Relaxed structures: Sr3Ca3As4P2

In Sr3Ca3As4P2, every P atom was replaced by N, Sb or Bi. Each began in the structure of Sr3Ca3As4P2, and the atoms and the lattice relaxed within its symmetry.

Sr3Ca3As4P2 (P-62m), relaxed in r2SCAN (VASP):
{"group": "P-62m", "cell": {"a": 7.986, "c": 6.079}, "sites": [["As", "4h", "1/3", "2/3", 0.2042], ["Ca", "3f", 0, 0.3049, 0], ["P", "2e", 0, 0, 0.3089], ["Sr", "3g", 0, 0.647, 0.5]]}

Sr3Ca3As4P2 (P-62m), relaxed in MS-B86bl (VASP):
{"group": "P-62m", "cell": {"a": 8.083, "c": 6.112}, "sites": [["As", "4h", "1/3", "2/3", 0.2055], ["Ca", "3f", 0, 0.3062, 0], ["P", "2e", 0, 0, 0.3081], ["Sr", "3g", 0, 0.649, 0.5]]}

Sr3Ca3As4N2 (P-62m), unstable to distortion according to a learned potential, relaxed in PBEsol (VASP):
{"group": "P-62m", "cell": {"a": 7.569, "c": 5.813}, "sites": [["As", "4h", "1/3", "2/3", 0.2127], ["Ca", "3f", 0, 0.2915, 0], ["N", "2e", 0, 0, 0.3576], ["Sr", "3g", 0, 0.6874, 0.5]]}

Sr3Ca3As4N2 (P-62m), unstable to distortion according to a learned potential, relaxed in MS-B86bl (VASP):
{"group": "P-62m", "cell": {"a": 7.699, "c": 5.956}, "sites": [["As", "4h", "1/3", "2/3", 0.2109], ["Ca", "3f", 0, 0.2947, 0], ["N", "2e", 0, 0, 0.3367], ["Sr", "3g", 0, 0.6931, 0.5]]}

Sr3Ca3As4Sb2 (P-62m), relaxed in PBEsol (VASP):
{"group": "P-62m", "cell": {"a": 8.15, "c": 6.237}, "sites": [["As", "4h", "1/3", "2/3", 0.2039], ["Ca", "3f", 0, 0.3323, 0], ["Sb", "2e", 0, 0, 0.2703], ["Sr", "3g", 0, 0.6341, 0.5]]}

Sr3Ca3As4Sb2 (P-62m), relaxed in MS-B86bl (VASP):
{"group": "P-62m", "cell": {"a": 8.339, "c": 6.341}, "sites": [["As", "4h", "1/3", "2/3", 0.202], ["Ca", "3f", 0, 0.3327, 0], ["Sb", "2e", 0, 0, 0.2714], ["Sr", "3g", 0, 0.636, 0.5]]}

Sr3Ca3As4Bi2 (P-62m), relaxed in PBEsol (VASP):
{"group": "P-62m", "cell": {"a": 8.171, "c": 6.348}, "sites": [["As", "4h", "1/3", "2/3", 0.2041], ["Bi", "2e", 0, 0, 0.2652], ["Ca", "3f", 0, 0.34, 0], ["Sr", "3g", 0, 0.6283, 0.5]]}

Sr3Ca3As4Bi2 (P-62m), relaxed in MS-B86bl (VASP):
{"group": "P-62m", "cell": {"a": 8.376, "c": 6.43}, "sites": [["As", "4h", "1/3", "2/3", 0.2006], ["Bi", "2e", 0, 0, 0.2645], ["Ca", "3f", 0, 0.3387, 0], ["Sr", "3g", 0, 0.6331, 0.5]]}
